Relaxed structures: Ra2CdBi2

One point defect at a time was put into Ra2CdBi2: Bi vacancy; Cd interstitial. The perfect cell has 30 atoms. Its lattice was held, and the atoms relaxed.

Ra2CdBi2 (Ibam), relaxed in r2SCAN:
{"group": "Ibam", "cell": {"a": 7.672, "b": 15.034, "c": 7.449}, "sites": [["Bi", "8j", 0.2135, 0.1147, 0.5], ["Cd", "4a", 0, 0, 0.25], ["Ra", "8j", 0.2013, 0.363, 0.5]]}

Ra2CdBi2 (started in Ibam), relaxed in PBEsol (doubtful: it relaxed to a cell whose proportions differ from the given one's by over 8%):
{"group": "C2/c", "cell": {"a": 10.532, "b": 14.825, "c": 7.332, "beta": 134.12}, "sites": [["Bi", "8f", 0.2144, 0.1156, 0.2144], ["Cd", "4e", 0, 0, 0.75], ["Ra", "8f", 0.2017, 0.3634, 0.2017]]}

A neutral Bi vacancy in Ra2CdBi2 (Ibam), 30-atom cell, relaxed in r2SCAN:
29
Lattice="-3.836 7.5172 -3.7247 -3.836 -7.5172 -3.7247 -7.672 0 14.8988" pbc="T T T"
Cd -7.446 0.223 -5.249
Ra -5.457 -2.211 -3.711
Cd -7.505 0.153 -2.14
Bi -9.281 1.73 -0.071
Ra -6.27 -5.522 0.016
Bi -6.012 -1.743 -0.047
Bi -1.631 1.708 0.049
Bi -5.548 5.716 -0.021
Ra -2.259 -1.892 0.118
Ra -5.422 2.043 0.097
Cd -7.693 -0.046 1.809
Ra -6.086 5.492 3.615
Ra -5.415 -2.091 3.707
Bi -9.336 -1.729 3.696
Bi -6.1 1.725 3.724
Ra -9.95 2.05 3.684
Cd -7.701 -0.032 5.584
Ra -13.064 2.054 7.345
Bi -9.895 -5.8 7.447
Ra -9.983 -2.057 7.446
Bi -6.042 -1.737 7.449
Ra -5.398 2.048 7.438
Ra -9.223 5.432 7.447
Bi -13.72 -1.738 7.499
Bi -9.343 1.713 7.464
Cd -7.683 -0.054 9.302
Bi -9.388 -1.7 11.223
Ra -9.788 2.09 11.192
Cd -7.659 -0.046 13.077

A neutral Bi vacancy in Ra2CdBi2 (Ibam), 30-atom cell, relaxed in PBEsol (doubtful: it relaxed to a cell whose proportions differ from the given one's by over 8%):
29
Lattice="-3.7802 7.4123 -3.666 -3.7802 -7.4123 -3.666 -7.5604 0 14.6639" pbc="T T T"
Cd -7.345 0.203 -5.132
Ra -5.34 -2.227 -3.645
Cd -7.404 0.154 -2.148
Bi -5.942 -1.668 -0.108
Bi -9.105 1.721 -0.147
Ra -6.233 -5.43 0.011
Bi -5.487 5.634 -0.023
Ra -2.215 -1.922 0.107
Bi -1.566 1.637 0.115
Ra -5.329 2.018 0.098
Cd -7.595 -0.033 1.777
Ra -5.358 -2.038 3.643
Bi -9.207 -1.735 3.623
Ra -9.802 2.009 3.629
Ra -6.01 5.433 3.559
Bi -6.044 1.743 3.651
Cd -7.603 -0.029 5.502
Ra -12.861 2.018 7.236
Bi -9.743 -5.685 7.336
Ra -9.819 -2.015 7.333
Bi -5.941 -1.746 7.315
Ra -5.338 2.001 7.325
Ra -9.102 5.373 7.327
Bi -9.21 1.732 7.355
Bi -13.518 -1.687 7.472
Cd -7.565 -0.052 9.153
Ra -9.637 2.046 11.017
Bi -9.24 -1.7 11.059
Cd -7.532 -0.055 12.872

A neutral Cd interstitial in Ra2CdBi2 (Ibam), 30-atom cell, relaxed in r2SCAN:
{"group": "C2", "cell": {"a": 10.694, "b": 15.034, "c": 16.758, "beta": 106.91}, "sites": [["Bi", "4c", 0.0594, 0.3616, 0.656], ["Bi", "4c", 0.0595, 0.6344, 0.1529], ["Bi", "4c", 0.1025, 0.8647, 0.6786], ["Bi", "4c", 0.1077, 0.1348, 0.1782], ["Bi", "4c", 0.2269, 0.8645, 0.9901], ["Bi", "4c", 0.2323, 0.1395, 0.4916], ["Cd", "2a", 0, 0.7501, 0], ["Cd", "2b", 0, 0.2476, 0.5], ["Cd", "2b", 0, 0.7516, 0.5], ["Cd", "4c", 0.1671, 0.7514, 0.8356], ["Cd", "4c", 0.1717, 0.2499, 0.334], ["Ra", "4c", 0.0513, 0.3854, 0.1498], ["Ra", "4c", 0.0566, 0.6051, 0.6624], ["Ra", "4c", 0.1151, 0.114, 0.6843], ["Ra", "4c", 0.1161, 0.8857, 0.1833], ["Ra", "4c", 0.2175, 0.1117, 0.9836], ["Ra", "4c", 0.2336, 0.8976, 0.4858]]}

A neutral Cd interstitial in Ra2CdBi2 (Ibam), 30-atom cell, relaxed in PBEsol (doubtful: it relaxed to a cell whose proportions differ from the given one's by over 8%):
{"group": "C2", "cell": {"a": 10.532, "b": 14.825, "c": 16.498, "beta": 106.85}, "sites": [["Bi", "4c", 0.061, 0.3607, 0.657], ["Bi", "4c", 0.0613, 0.6332, 0.1531], ["Bi", "4c", 0.0941, 0.863, 0.6713], ["Bi", "4c", 0.1059, 0.1338, 0.1779], ["Bi", "4c", 0.2271, 0.8664, 0.9887], ["Bi", "4c", 0.2443, 0.1433, 0.4962], ["Cd", "2a", 0, 0.7506, 0], ["Cd", "2b", 0, 0.2456, 0.5], ["Cd", "2b", 0, 0.7526, 0.5], ["Cd", "4c", 0.1656, 0.7517, 0.8337], ["Cd", "4c", 0.1719, 0.2493, 0.3343], ["Ra", "4c", 0.0513, 0.3839, 0.1501], ["Ra", "4c", 0.061, 0.603, 0.6651], ["Ra", "4c", 0.1151, 0.1143, 0.685], ["Ra", "4c", 0.1158, 0.8845, 0.1829], ["Ra", "4c", 0.2188, 0.1128, 0.985], ["Ra", "4c", 0.2402, 0.9006, 0.4878]]}
